Relaxed structures from a DFT study of these cases:
- MoCl5 adsorbed on a full inhibitor layer of acetylacetone (enol) (bound by Hacac + OH* → C5H7O2* + H2O; 2.0 per nm²) on amorphous TiO2 with 4.1 OH per nm²
- the reaction MoCl5 → MoCl4* + Cl* at a full inhibitor layer of acetylacetone (enol) (bound by Hacac + OH* → C5H7O2* + H2O; 2.0 per nm²) on amorphous TiO2 with 4.1 OH per nm²
- the reaction [C5H7O2]* + MoCl5 → Cl* + [C5H7O2]MoCl4* at a full inhibitor layer of acetylacetone (enol) (bound by Hacac + OH* → C5H7O2* + H2O; 2.0 per nm²) on amorphous TiO2 with 4.1 OH per nm²
- the reaction O-H* + MoCl5 → O-MoCl4* + HCl at a full inhibitor layer of acetylacetone (enol) (bound by Hacac + OH* → C5H7O2* + H2O; 2.0 per nm²) on amorphous TiO2 with 4.1 OH per nm²
- MoCl5 adsorbed on a full inhibitor layer of acetylacetone (enol) (bound by Hacac + OH* → C5H7O2* + H2O; 2.0 per nm²), less one molecule per cell, on amorphous TiO2 with 4.1 OH per nm²
- the reaction O-H* + MoCl5 → O-MoCl4* + HCl at a full inhibitor layer of acetylacetone (enol) (bound by Hacac + OH* → C5H7O2* + H2O; 2.0 per nm²), less one molecule per cell, on amorphous TiO2 with 4.1 OH per nm²
- the reaction MoCl5 → MoCl4* + Cl* at a full inhibitor layer of acetylacetone (enol) (bound by Hacac + OH* → C5H7O2* + H2O; 2.0 per nm²), less one molecule per cell, on amorphous TiO2 with 4.1 OH per nm²

They can include metastable forms and reference structures, such as a clean host or a free molecule. Learned potentials proposed many of the starting structures, and made any amorphous part.

A slab (C10H18O77Ti36), relaxed in r2SCAN+rVV10 with the first 47 atoms held:
141
Lattice="13 0 0 -6.5 11.2583 0 0 0 27.5" pbc="T T F"
O 7.145 3.862 6
O -3.152 5.491 6.403
O 4.19 3.112 6.476
O 3.922 0.177 6.751
Ti 8.773 4.061 6.781
O -2.293 8.465 6.923
O 9.6 2.466 7.042
Ti 5.65 3.967 7.069
Ti -2.344 6.75 7.476
Ti 3.905 1.723 7.724
O 5.365 5.664 7.66
Ti -2.189 10.043 7.885
O -0.652 6.258 7.987
Ti 9.406 1.253 8.396
O 8.118 4.448 8.43
O 4.618 8.38 8.356
O 4.009 11.092 8.418
O 5.609 2.754 8.466
O 7.615 0.843 8.588
O 2.293 1.978 8.579
O -0.467 9.516 8.633
O -3.709 9.711 8.83
Ti 5.281 6.845 9.042
O 4.681 0.531 9.054
O -3.212 6.684 9.059
O 7.301 7.459 9.077
O 1.489 4.777 9.332
O 6.505 10.214 9.357
Ti 4.756 9.804 9.48
Ti 6.247 1.338 9.596
Ti 8.244 5.801 9.605
Ti 0.101 5.889 9.558
Ti -5.105 9.102 9.731
O 9.809 2.031 9.945
O 3.756 6.204 9.909
Ti 1.299 1.832 10.098
Ti 0.307 9.35 10.187
O 2.165 9.78 10.227
O -0.526 1.768 10.281
O 6.402 5.481 10.282
O 0.693 7.411 10.531
Ti 2.87 4.807 10.566
O -1.097 5.112 10.661
O 4.293 3.589 10.766
O 5.373 8.192 10.752
O -0.17 11.157 10.923
O 1.778 0.325 10.963
O 6.778 2.566 11.093
Ti 10.989 1.433 11.197
O 8.901 5.032 11.154
O -1.404 8.991 11.245
O 1.802 3.086 11.342
O 4.38 10.743 11.26
Ti 5.803 4.26 11.444
O -4.398 8.782 11.439
Ti -2.454 4.957 11.835
Ti 2.677 10.114 11.945
O 1.943 5.521 12.101
O 8.777 0.712 12.175
O 10.704 3.061 12.159
O 4.659 5.587 12.314
Ti 1.506 7.304 12.305
O 3.116 8.139 12.337
Ti -2.831 8.588 12.33
Ti 5.08 7.507 12.37
O 0.93 9.34 12.404
O -2.462 6.77 12.515
Ti -0.746 10.385 12.64
Ti 2.161 0.101 12.741
Ti 7.458 1.814 12.679
O -2.693 10.616 12.751
O 6.792 6.986 12.991
O 11.931 1.201 13.109
Ti 1.877 3.416 13.212
O 6.287 3.932 13.346
O 5.512 9.065 13.335
O 6.271 0.707 13.487
O 2.201 1.673 13.587
O -5.545 10.385 13.697
O -2.197 4.773 13.792
Ti -1.453 3.026 13.889
O 0.542 6.889 13.919
O -1.172 9.036 13.879
Ti 5.451 10.824 13.928
O 0.272 3.675 13.978
H 0.311 5.953 14.039
Ti 7.289 8.374 14.017
O 3.512 10.494 14.019
O 8.35 2.633 14.119
O -3.81 8.178 14.061
O 3.232 4.089 14.231
Ti 4.753 5.039 14.154
Ti -2.951 6.462 14.414
O 4.431 6.836 14.465
H 7.115 0.367 14.951
Ti 7.43 4.209 15.046
O 8.525 5.605 15.007
O 1.362 9.026 15.216
Ti -0.342 8.228 15.323
O 10.764 2.449 15.389
O 7.864 0.376 15.582
O -1.7 6.918 15.56
O 6.574 8.121 15.643
Ti 2.72 10.08 15.612
O 5.859 4.873 15.661
O 5.738 11.042 15.715
Ti 9.031 1.918 15.784
H 6.127 10.26 16.141
Ti 4.888 7.428 16.178
O 3.905 8.886 16.45
O 8.084 3.216 16.534
O -0.999 9.699 16.456
H 2.43 3.543 16.635
O 3.47 6.06 16.724
O 9.819 0.386 16.819
H 10.793 0.38 16.818
O 0.386 7.505 17.114
H 5.961 1.041 17.234
H 1.379 4.761 17.332
C 2.292 4.188 17.508
C -0.478 10.204 17.513
C 3.458 5.118 17.578
H 4.434 0.334 17.748
C 5.513 0.297 17.899
O 5.669 6.873 17.895
C 0.808 8.193 18.089
C 0.485 9.551 18.278
H 2.196 3.569 18.397
C 4.48 4.937 18.518
C 5.545 5.823 18.623
H 2.71 7.556 18.74
H 5.763 0.555 18.926
H 7.527 5.259 19.04
C 1.678 7.509 19.098
H 4.433 4.094 19.192
H 1.401 6.459 19.182
H 0.865 10.05 19.158
C 6.649 5.594 19.602
H 6.917 6.531 20.091
H 1.63 7.993 20.071
H 6.396 4.837 20.341

A slab (C10Cl5H18MoO77Ti36, net moment 1 μB), relaxed in r2SCAN+rVV10 with the first 47 atoms held:
147
Lattice="13 0 0 -6.5 11.2583 0 0 0 30" pbc="T T F"
O 7.145 3.862 6
O -3.152 5.491 6.403
O 4.19 3.112 6.476
O 3.922 0.177 6.751
Ti 8.773 4.061 6.781
O -2.293 8.465 6.923
O 9.6 2.466 7.042
Ti 5.65 3.967 7.07
Ti -2.344 6.75 7.475
Ti 3.905 1.723 7.724
O 5.365 5.664 7.66
Ti -2.189 10.043 7.885
O -0.652 6.258 7.987
Ti 9.406 1.253 8.396
O 8.118 4.448 8.43
O 4.618 8.38 8.356
O 4.009 11.092 8.418
O 5.609 2.754 8.466
O 7.615 0.843 8.588
O 2.293 1.978 8.579
O -0.467 9.516 8.633
O -3.709 9.711 8.83
Ti 5.281 6.845 9.042
O 4.681 0.531 9.054
O -3.212 6.684 9.059
O 7.301 7.459 9.077
O 1.489 4.777 9.332
O 6.505 10.214 9.357
Ti 4.756 9.804 9.48
Ti 6.247 1.338 9.596
Ti 8.244 5.801 9.605
Ti 0.101 5.889 9.558
Ti -5.105 9.102 9.731
O 9.809 2.031 9.945
O 3.756 6.204 9.909
Ti 1.299 1.832 10.098
Ti 0.307 9.35 10.187
O 2.165 9.78 10.227
O -0.526 1.768 10.281
O 6.402 5.481 10.282
O 0.693 7.411 10.531
Ti 2.87 4.807 10.566
O -1.097 5.112 10.661
O 4.293 3.589 10.766
O 5.373 8.192 10.752
O -0.17 11.157 10.923
O 1.778 0.325 10.963
O 6.801 2.554 11.13
Ti 10.991 1.422 11.202
O 8.916 5.042 11.16
O -1.374 8.981 11.242
O 4.366 10.743 11.239
O 1.798 3.089 11.344
Ti 5.807 4.248 11.435
O -4.386 8.792 11.439
Ti -2.44 4.953 11.846
Ti 2.668 10.081 11.892
O 1.948 5.539 12.088
O 10.731 3.047 12.168
O 8.848 0.663 12.296
O 4.67 5.649 12.268
Ti 1.507 7.314 12.308
O 3.119 8.192 12.347
Ti -2.801 8.604 12.298
Ti 5.096 7.573 12.405
O 0.936 9.334 12.387
O -2.412 6.774 12.507
Ti 2.196 0.11 12.744
Ti 7.514 1.797 12.724
Ti -0.708 10.416 12.696
O -2.658 10.614 12.734
O 6.811 7.081 12.957
O 11.944 1.158 13.165
Ti 1.87 3.403 13.214
O 6.218 3.983 13.349
O 5.501 9.203 13.346
O 6.31 0.73 13.507
O 2.258 1.679 13.593
O -2.174 4.765 13.805
O -5.451 10.413 13.772
Ti -1.465 3.009 13.909
O 0.54 6.877 13.895
O -1.082 9.095 13.94
O 0.261 3.626 13.992
H 0.342 5.938 14.043
O -3.731 8.217 14.042
Ti 7.383 8.446 13.986
O 8.372 2.736 14.109
Ti 4.689 5.137 14.09
Ti 5.458 10.856 14.118
O 3.194 4.141 14.203
Ti -2.873 6.496 14.397
O 4.417 6.924 14.388
O 3.768 10.769 14.691
Ti 7.389 4.372 14.933
O 8.566 5.695 14.921
O 1.506 8.962 15.184
O 10.767 2.398 15.43
Ti -0.262 8.219 15.37
O 5.883 5.197 15.564
O -1.642 6.943 15.566
O 6.718 8.162 15.614
O 8.192 0.446 15.931
Ti 8.995 2.147 15.858
Ti 2.75 9.833 16.023
O 6.239 10.923 16.018
Ti 5.099 7.252 16.162
H 6.492 10.018 16.292
H 7.342 0.34 16.384
O 7.894 3.421 16.435
O 4.156 8.723 16.459
H 2.731 3.319 16.591
O -0.983 9.515 16.601
O 3.59 5.983 16.682
H 12.535 0.21 16.811
H 1.561 4.561 17.016
O 0.483 7.349 17.039
C 2.454 4.043 17.365
C 3.584 5.007 17.501
H -3.171 10.453 17.681
C -1.356 9.367 17.837
O 5.827 6.726 17.884
Cl -1.369 4.371 17.97
O -0.422 1.178 18.216
Cl 2.146 9.981 18.229
H 4.691 0.135 18.265
Cl 9.551 1.92 18.293
H 2.252 3.507 18.29
C 0.144 7.485 18.252
C -2.295 10.416 18.331
C 4.594 4.802 18.453
C 5.664 5.673 18.609
C -0.882 8.367 18.657
H 0.929 5.671 19.033
Mo -1.191 2.369 19.113
H 4.517 3.954 19.118
H 7.654 5.208 19.118
H 1.967 7.089 19.207
C 0.934 6.734 19.266
H -2.602 10.237 19.358
C 6.718 5.438 19.637
H -1.174 8.373 19.697
H 6.882 6.35 20.211
H 6.471 4.615 20.302
H 0.558 6.883 20.276
Cl 0.553 3.261 20.353
Cl 10.928 1.602 21.087

A slab (C10Cl5H18MoO77Ti36, net moment 1 μB), relaxed in r2SCAN+rVV10 with the first 47 atoms held:
147
Lattice="13 0 0 -6.5 11.2583 0 0 0 30" pbc="T T F"
O 7.145 3.862 6
O -3.152 5.491 6.403
O 4.19 3.112 6.476
O 3.922 0.177 6.751
Ti 8.773 4.061 6.781
O -2.293 8.465 6.923
O 9.6 2.466 7.042
Ti 5.65 3.967 7.07
Ti -2.344 6.75 7.475
Ti 3.905 1.723 7.724
O 5.365 5.664 7.66
Ti -2.189 10.043 7.885
O -0.652 6.258 7.987
Ti 9.406 1.253 8.396
O 8.118 4.448 8.43
O 4.618 8.38 8.356
O 4.009 11.092 8.418
O 5.609 2.754 8.466
O 7.615 0.843 8.588
O 2.293 1.978 8.579
O -0.467 9.516 8.633
O -3.709 9.711 8.83
Ti 5.281 6.845 9.042
O 4.681 0.531 9.054
O -3.212 6.684 9.059
O 7.301 7.459 9.077
O 1.489 4.777 9.332
O 6.505 10.214 9.357
Ti 4.756 9.804 9.48
Ti 6.247 1.338 9.596
Ti 8.244 5.801 9.605
Ti 0.101 5.889 9.558
Ti -5.105 9.102 9.731
O 9.809 2.031 9.945
O 3.756 6.204 9.909
Ti 1.299 1.832 10.098
Ti 0.307 9.35 10.187
O 2.165 9.78 10.227
O -0.526 1.768 10.281
O 6.402 5.481 10.282
O 0.693 7.411 10.531
Ti 2.87 4.807 10.566
O -1.097 5.112 10.661
O 4.293 3.589 10.766
O 5.373 8.192 10.752
O -0.17 11.157 10.923
O 1.778 0.325 10.963
O 6.807 2.54 11.128
O 4.332 10.794 11.12
Ti 10.988 1.427 11.191
O 8.889 5.028 11.155
O -1.39 8.988 11.23
O 1.824 3.068 11.34
Ti 5.822 4.249 11.438
O -4.364 8.862 11.455
Ti -2.46 4.95 11.825
Ti 2.749 9.98 11.915
O 10.728 3.065 12.148
O 1.926 5.488 12.099
O 3.016 8 12.236
O 8.842 0.545 12.339
O 4.756 5.703 12.322
Ti 1.402 7.239 12.312
Ti -2.78 8.616 12.319
Ti 4.979 7.622 12.411
O 0.938 9.334 12.402
O -2.493 6.776 12.5
Ti 7.527 1.718 12.695
Ti -0.706 10.407 12.68
Ti -4.415 11.252 12.724
O -2.712 10.624 12.769
O 6.709 7.462 13.01
O 11.777 1.136 13.202
Ti 1.917 3.351 13.206
O 6.319 4.01 13.326
O 4.607 9.501 13.31
O 6.295 0.706 13.504
O 2.129 1.573 13.548
O -5.76 10.324 13.689
O -2.197 4.772 13.775
Ti -1.413 3.042 13.88
O 0.312 3.671 13.945
O -1.159 9.032 13.869
O 0.54 6.864 13.982
O 8.39 2.583 14.124
O 3.302 4.06 14.148
O -3.705 8.237 14.136
Ti 4.799 5.073 14.165
H 0.404 5.926 14.197
Ti 7.489 8.533 14.171
Ti 5.082 10.923 14.251
Ti -2.932 6.437 14.392
O 4.533 6.885 14.503
O 8.446 5.702 14.882
Ti 7.473 4.21 15.013
O 9.981 0.035 15.13
O 1.307 9.163 15.256
O 10.894 2.562 15.434
Ti -0.367 8.219 15.361
O -1.711 6.875 15.551
O 5.89 4.799 15.658
O 6.566 8.383 15.704
Ti 9.169 1.966 15.789
O 6.09 10.982 16.05
Ti 4.923 7.517 16.234
H 6.422 10.067 16.233
O 7.919 0.564 16.323
Ti 2.426 10.043 16.25
O 3.934 8.954 16.442
O 8.246 3.327 16.471
O -1.253 9.323 16.644
O 3.703 6.054 16.825
H 12.143 0.026 16.863
H 3.419 3.206 16.93
H 7.288 0.693 17.039
H 2.011 4.256 16.999
O 0.413 7.266 16.96
O -0.081 3.058 17.5
C 2.907 3.959 17.539
C 3.829 5.118 17.689
H -3.663 9.794 17.67
C -1.71 8.99 17.814
O 5.829 7.105 17.915
Cl 10.252 1.291 18.072
C -0.081 7.186 18.126
C -2.798 9.867 18.334
H -2.472 10.909 18.314
Cl 1.767 9.803 18.419
H 2.652 3.505 18.496
C -1.208 7.93 18.539
H 0.84 5.349 18.64
C 4.803 5.136 18.689
C 5.758 6.142 18.766
Mo -0.755 2.465 18.888
C 0.634 6.316 19.097
Cl 0.046 0.271 19.165
H 1.597 6.786 19.318
H -3.099 9.598 19.343
H 4.82 4.337 19.416
H 7.769 5.944 19.374
H -1.594 7.756 19.533
Cl -2.258 4.046 19.673
C 6.798 6.156 19.833
H 0.08 6.17 20.019
H 6.857 7.153 20.272
Cl 0.716 3.089 20.565
H 6.606 5.415 20.605

A slab (C10H18O77Ti36), relaxed in r2SCAN+rVV10 with the first 47 atoms held:
141
Lattice="13 0 0 -6.5 11.2583 0 0 0 27.5" pbc="T T F"
O 7.145 3.862 6
O -3.152 5.491 6.403
O 4.19 3.112 6.476
O 3.922 0.177 6.751
Ti 8.773 4.061 6.781
O -2.293 8.465 6.923
O 9.6 2.466 7.042
Ti 5.65 3.967 7.069
Ti -2.344 6.75 7.476
Ti 3.905 1.723 7.724
O 5.365 5.664 7.66
Ti -2.189 10.043 7.885
O -0.652 6.258 7.987
Ti 9.406 1.253 8.396
O 8.118 4.448 8.43
O 4.618 8.38 8.356
O 4.009 11.092 8.418
O 5.609 2.754 8.466
O 7.615 0.843 8.588
O 2.293 1.978 8.579
O -0.467 9.516 8.633
O -3.709 9.711 8.83
Ti 5.281 6.845 9.042
O 4.681 0.531 9.054
O -3.212 6.684 9.059
O 7.301 7.459 9.077
O 1.489 4.777 9.332
O 6.505 10.214 9.357
Ti 4.756 9.804 9.48
Ti 6.247 1.338 9.596
Ti 8.244 5.801 9.605
Ti 0.101 5.889 9.558
Ti -5.105 9.102 9.731
O 9.809 2.031 9.945
O 3.756 6.204 9.909
Ti 1.299 1.832 10.098
Ti 0.307 9.35 10.187
O 2.165 9.78 10.227
O -0.526 1.768 10.281
O 6.402 5.481 10.282
O 0.693 7.411 10.531
Ti 2.87 4.807 10.566
O -1.097 5.112 10.661
O 4.293 3.589 10.766
O 5.373 8.192 10.752
O -0.17 11.157 10.923
O 1.778 0.325 10.963
O 6.768 2.566 11.104
Ti 10.99 1.448 11.205
O 8.963 5.056 11.151
O -1.386 8.959 11.258
O 4.41 10.739 11.271
O 1.794 3.057 11.386
Ti 5.787 4.251 11.44
O -4.396 8.808 11.457
Ti -2.41 4.928 11.881
Ti 2.691 10.101 11.935
O 1.978 5.607 12.021
O 8.807 0.727 12.149
O 10.729 3.046 12.203
O 4.612 5.571 12.301
Ti 1.51 7.314 12.286
Ti 5.057 7.48 12.34
O 3.131 8.151 12.304
Ti -2.813 8.564 12.327
O 0.94 9.356 12.409
Ti 7.451 1.752 12.648
O -2.396 6.744 12.585
Ti -0.716 10.379 12.67
Ti -4.34 11.255 12.72
O -2.666 10.542 12.779
O 6.777 6.951 12.962
O 11.899 1.191 13.127
O 0.013 4.227 13.241
Ti 1.645 3.307 13.302
O 5.5 8.998 13.348
O 6.169 3.934 13.387
O 6.328 0.66 13.528
O 2.308 1.555 13.478
O -5.625 10.395 13.787
Ti -1.301 3.085 13.902
O -2.393 4.702 13.901
H 0.305 5.936 13.874
O 0.58 6.882 13.921
O -1.117 9.024 13.93
O 3.462 10.402 13.88
Ti 5.42 10.782 13.854
O -3.829 8.17 14.046
Ti 7.268 8.316 14.015
O 8.303 2.667 14.076
Ti 4.586 5.012 14.107
O 3.035 4.096 14.181
Ti -2.979 6.427 14.422
O 4.319 6.8 14.453
O 0.446 2.62 14.833
Ti 7.306 4.311 15.008
O 8.391 5.693 14.982
H 0.615 1.728 15.156
Ti -0.312 8.142 15.3
O 1.418 9.084 15.289
O 10.744 2.514 15.481
Ti 2.953 9.832 15.534
O 5.752 5.018 15.642
O -1.71 6.916 15.563
O 6.572 7.979 15.643
Ti 9.053 2.121 15.659
O 5.252 10.912 15.698
Ti 4.969 7.172 16.179
H 5.678 10.204 16.206
O 8.704 0.287 16.314
H 7.771 0.103 16.5
O 8.039 3.325 16.475
O 3.97 8.655 16.498
O -1.015 9.497 16.575
H 2.658 3.187 16.712
O 3.462 5.871 16.758
O 0.438 7.272 17.028
H 1.464 4.408 17.086
C 2.361 3.922 17.468
C 3.47 4.918 17.591
C -1.295 9.413 17.824
H -3.158 10.411 17.832
O 5.696 6.674 17.942
H 4.717 0.212 18.077
C 0.088 7.423 18.229
C -2.194 10.493 18.34
H 2.161 3.4 18.403
C 4.474 4.756 18.562
C 5.529 5.649 18.696
C -0.806 8.423 18.664
H 0.337 5.468 19.015
H 1.77 6.479 19.118
H 4.411 3.921 19.245
C 0.684 6.48 19.231
H 7.516 5.214 19.25
H -2.345 10.431 19.416
C 6.575 5.461 19.749
H -1.074 8.456 19.71
H 6.732 6.399 20.284
H 0.42 6.74 20.254
H 6.32 4.668 20.448

A slab (C10Cl5H18MoO77Ti36, net moment 1 μB), relaxed in r2SCAN+rVV10 with the first 47 atoms held:
147
Lattice="13 0 0 -6.5 11.2583 0 0 0 30" pbc="T T F"
O 7.145 3.862 6
O -3.152 5.491 6.403
O 4.19 3.112 6.476
O 3.922 0.177 6.751
Ti 8.773 4.061 6.781
O -2.293 8.465 6.923
O 9.6 2.466 7.042
Ti 5.65 3.967 7.07
Ti -2.344 6.75 7.475
Ti 3.905 1.723 7.724
O 5.365 5.664 7.66
Ti -2.189 10.043 7.885
O -0.652 6.258 7.987
Ti 9.406 1.253 8.396
O 8.118 4.448 8.43
O 4.618 8.38 8.356
O 4.009 11.092 8.418
O 5.609 2.754 8.466
O 7.615 0.843 8.588
O 2.293 1.978 8.579
O -0.467 9.516 8.633
O -3.709 9.711 8.83
Ti 5.281 6.845 9.042
O 4.681 0.531 9.054
O -3.212 6.684 9.059
O 7.301 7.459 9.077
O 1.489 4.777 9.332
O 6.505 10.214 9.357
Ti 4.756 9.804 9.48
Ti 6.247 1.338 9.596
Ti 8.244 5.801 9.605
Ti 0.101 5.889 9.558
Ti -5.105 9.102 9.731
O 9.809 2.031 9.945
O 3.756 6.204 9.909
Ti 1.299 1.832 10.098
Ti 0.307 9.35 10.187
O 2.165 9.78 10.227
O -0.526 1.768 10.281
O 6.402 5.481 10.282
O 0.693 7.411 10.531
Ti 2.87 4.807 10.566
O -1.097 5.112 10.661
O 4.293 3.589 10.766
O 5.373 8.192 10.752
O -0.17 11.157 10.923
O 1.778 0.325 10.963
O 6.784 2.561 11.057
Ti 10.989 1.435 11.2
O 8.888 5.03 11.151
O -1.405 8.991 11.243
O 1.813 3.076 11.347
Ti 5.822 4.243 11.424
O -4.335 8.76 11.386
O 4.425 10.705 11.35
Ti -2.469 4.956 11.832
Ti 2.626 10.149 11.963
O 8.763 0.744 12.111
O 10.68 3.076 12.128
O 1.968 5.513 12.1
Ti 1.503 7.289 12.312
Ti -2.813 8.573 12.341
O 4.754 5.569 12.428
Ti 5.091 7.478 12.359
O 3.122 8.083 12.37
O 0.927 9.338 12.414
O -2.484 6.752 12.548
Ti -0.766 10.392 12.636
Ti 2.115 0.054 12.719
Ti 7.446 1.848 12.684
O -2.713 10.63 12.748
O 11.903 1.245 13.036
O 6.866 7.078 12.981
Ti 1.847 3.376 13.212
O 6.415 3.833 13.263
O -5.707 10.243 13.402
O 6.283 0.716 13.478
O 2.055 1.617 13.598
O 5.353 8.856 13.598
Ti 5.307 10.764 13.704
O -2.329 4.724 13.811
O -1.222 9.021 13.838
Ti -1.47 3.013 13.868
O 0.23 3.729 13.923
O 0.51 6.877 13.91
O 3.384 10.466 13.927
H 0.254 5.944 14.004
O -3.895 8.163 14.054
Ti 7.229 8.39 14.107
O 8.428 2.526 14.165
O 3.24 4.022 14.207
Ti 4.857 4.8 14.226
Ti -3.064 6.422 14.416
O 4.793 6.543 14.845
H 7.163 0.383 14.95
O 8.355 5.608 14.999
Ti 7.53 4.02 15.077
O 1.295 8.976 15.235
Ti -0.419 8.219 15.327
O 10.856 2.388 15.406
O 5.621 11.079 15.372
O -1.771 6.889 15.504
O 7.887 0.349 15.605
Ti 2.673 10.016 15.586
O 5.833 4.138 15.651
Ti 9.163 1.814 15.844
O 6.677 8.353 16.036
Cl -4.122 10.404 16.128
H 12.582 0.2 16.154
O -1.078 9.773 16.33
Ti 4.865 7.364 16.447
O 3.832 8.831 16.36
O 8.317 3.168 16.585
H 1.908 3.884 16.686
H 5.287 1.012 16.765
O 9.782 0.25 16.903
O 3.318 6.303 17.068
H 10.682 0.168 17.249
O 0.157 7.593 17.175
H 1.071 5.246 17.43
C -0.623 10.322 17.397
C 1.866 4.517 17.58
O 5.854 6.069 17.56
Mo 7.607 9.2 17.601
C 5.369 0.437 17.688
C 3.187 5.198 17.708
Cl -4.139 7.299 17.683
Cl 0.125 0.188 18.022
H 4.363 0.35 18.111
C 0.514 8.299 18.17
C 0.236 9.67 18.276
H 6.008 0.958 18.4
H 1.656 3.87 18.431
C 4.224 4.639 18.45
C 5.531 5.117 18.35
H 7.361 4.06 18.454
Cl 5.658 8.598 18.785
H 2.295 7.517 18.991
H 4.028 3.765 19.054
C 6.643 4.52 19.139
H 0.565 10.196 19.16
C 1.245 7.612 19.279
H 0.848 6.608 19.424
Cl -4.188 9.723 19.528
H 7.171 5.32 19.664
H 6.286 3.779 19.851
H 1.191 8.175 20.209
